Relaxed structures: bilayer GaTe

The layers stand free in vacuum.

One layer alone (6 Ga and 6 Te atoms), relaxed in r2SCAN+rVV10:
12
Lattice="4.0758 0 0 -2.0379 11.7756 0 0 0 29.16" pbc="T T F"
Te 0 10.836 15.698
Te 0 2.71 16.432
Te 2.038 7.198 16.537
Ga 0 0.125 17.044
Ga 0 8.738 17.313
Ga 2.038 3.3 18.06
Ga 2.038 5.632 18.716
Ga 0 0.194 19.465
Ga 0 8.806 19.734
Te 2.038 1.734 20.241
Te 0 6.221 20.345
Te 2.038 9.871 21.078
